Relaxed structures: Fm-3m VN(100) on Fm-3m BaS(100)

5 cells of VN(100) on 2 of BaS(100), with [031] along [001]; the film is strained by −1.5% and −1.5% in the plane and +1.1% along its normal. The learned potential PET-MAD placed the film on the substrate, for up to three pairs of terminations. DFT then relaxed up to 6 Å on each side of the interface, with the rest of the substrate held and the rest of the film rigid, and the same atoms of each slab alone.

The interface (12 Ba, 30 N, 12 S and 30 V atoms), relaxed in r2SCAN+rVV10:
84
Lattice="4.517 4.517 0 -4.517 4.517 0 0 0 43.2" pbc="T T F"
S 0.002 0.002 6.962
Ba -2.255 2.259 6.956
S 0.002 4.519 6.962
Ba -2.255 6.776 6.956
Ba 0.004 0.004 10.096
S -2.257 2.264 10.087
S 2.26 2.264 10.087
Ba 0.004 4.521 10.096
S 0 0 13.304
Ba -2.259 2.259 13.304
Ba 2.259 2.259 13.304
S 0 4.517 13.304
Ba 0 0 16.498
S -2.259 2.259 16.498
S 2.259 2.259 16.498
Ba 0 4.517 16.498
Ba -2.255 2.259 19.732
S 0.013 4.508 19.7
S 4.505 4.506 19.7
Ba -2.259 6.758 19.67
S -2.276 6.683 22.758
Ba 0.011 4.492 22.872
Ba 0.001 9.02 22.864
S -2.244 2.306 22.995
N -0.378 3.631 25.742
N 3.3 5.347 25.689
N 2.294 2.721 25.829
N -3.14 4.459 25.755
N 0.469 6.276 25.776
V -2.158 2.563 25.869
V 0.562 1.818 26.023
V -1.418 5.434 26.049
V 1.487 4.546 26.07
V -0.447 8.053 26.082
V -0.48 3.52 27.773
V -3.05 4.579 27.803
V 3.141 5.442 27.803
V 0.58 6.3 27.848
V 2.326 2.609 27.915
N -2.241 2.724 27.935
N 0.465 1.779 27.972
N 1.391 4.443 27.985
N -1.227 5.376 28.008
N -0.385 8.134 27.972
N 2.322 2.667 30.029
N -0.386 3.536 29.99
N -3.071 4.502 29.986
N 3.168 5.401 29.973
N 0.515 6.333 30.001
V 0.484 1.689 30.147
V -2.208 2.723 30.148
V 1.342 4.479 30.136
V -1.201 5.358 30.149
V -0.392 8.18 30.137
N 0.509 1.778 32.099
N -2.201 2.682 32.099
V 2.316 2.682 32.099
V -0.394 3.585 32.099
V -3.104 4.489 32.099
N 1.413 4.489 32.099
N -1.297 5.392 32.099
V 3.22 5.392 32.099
V 0.509 6.295 32.099
N -0.394 8.102 32.099
N 2.32 2.68 34.141
N -0.39 3.583 34.141
N -3.1 4.487 34.141
N 3.224 5.39 34.141
N 0.513 6.294 34.141
V 0.511 1.777 34.273
V -2.199 2.68 34.273
V 1.415 4.487 34.273
V -1.296 5.391 34.273
V -0.392 8.101 34.273
V 2.314 2.679 36.077
V -0.396 3.583 36.077
V -3.107 4.486 36.077
V 3.217 5.389 36.077
V 0.507 6.293 36.077
N 0.512 1.777 36.342
N -2.198 2.681 36.342
N 1.415 4.487 36.342
N -1.295 5.391 36.342
N -0.391 8.101 36.342

The strained slab of Fm-3m VN(100) alone (30 N and 30 V atoms), relaxed in r2SCAN+rVV10:
60
Lattice="4.517 4.517 0 -4.517 4.517 0 0 0 24" pbc="T T F"
N 2.221 2.42 6.671
N -0.479 3.295 6.745
N -3.182 4.168 6.674
N 3.166 5.108 6.664
N 0.397 5.999 6.668
V -0.491 7.809 6.949
V 0.479 1.478 6.965
V -2.298 2.335 6.958
V 1.345 4.248 6.97
V -1.428 5.123 6.973
V 2.218 2.314 8.787
V -0.477 3.268 8.781
V -3.162 4.269 8.765
V 3.051 5.126 8.768
V 0.491 5.992 8.772
N 0.378 1.472 8.915
N -2.295 2.438 8.906
N 1.327 4.145 8.919
N -1.327 5.095 8.924
N -0.48 7.816 8.866
N 2.242 2.379 10.942
N -0.467 3.251 10.947
N -3.163 4.209 10.921
N 3.099 5.113 10.923
N 0.428 6.031 10.925
V 0.421 1.411 11.085
V -2.312 2.438 11.089
V 1.288 4.193 11.086
V -1.3 5.069 11.088
V -0.486 7.874 11.079
N 0.427 1.479 13.039
N -2.283 2.383 13.039
V 2.234 2.383 13.039
V -0.476 3.286 13.039
V -3.186 4.189 13.039
N 1.331 4.189 13.039
N -1.379 5.093 13.039
V 3.137 5.093 13.039
V 0.427 5.996 13.039
N -0.476 7.803 13.039
N 2.238 2.381 15.081
N -0.472 3.284 15.081
N -3.182 4.188 15.081
N 3.142 5.091 15.081
N 0.431 5.995 15.081
V 0.429 1.478 15.214
V -2.281 2.381 15.214
V 1.332 4.188 15.214
V -1.378 5.091 15.214
V -0.474 7.802 15.214
V 2.232 2.38 17.018
V -0.478 3.283 17.018
V -3.189 4.187 17.018
V 3.135 5.09 17.018
V 0.425 5.994 17.018
N 0.43 1.478 17.282
N -2.28 2.381 17.282
N 1.333 4.188 17.282
N -1.377 5.092 17.282
N -0.473 7.802 17.282
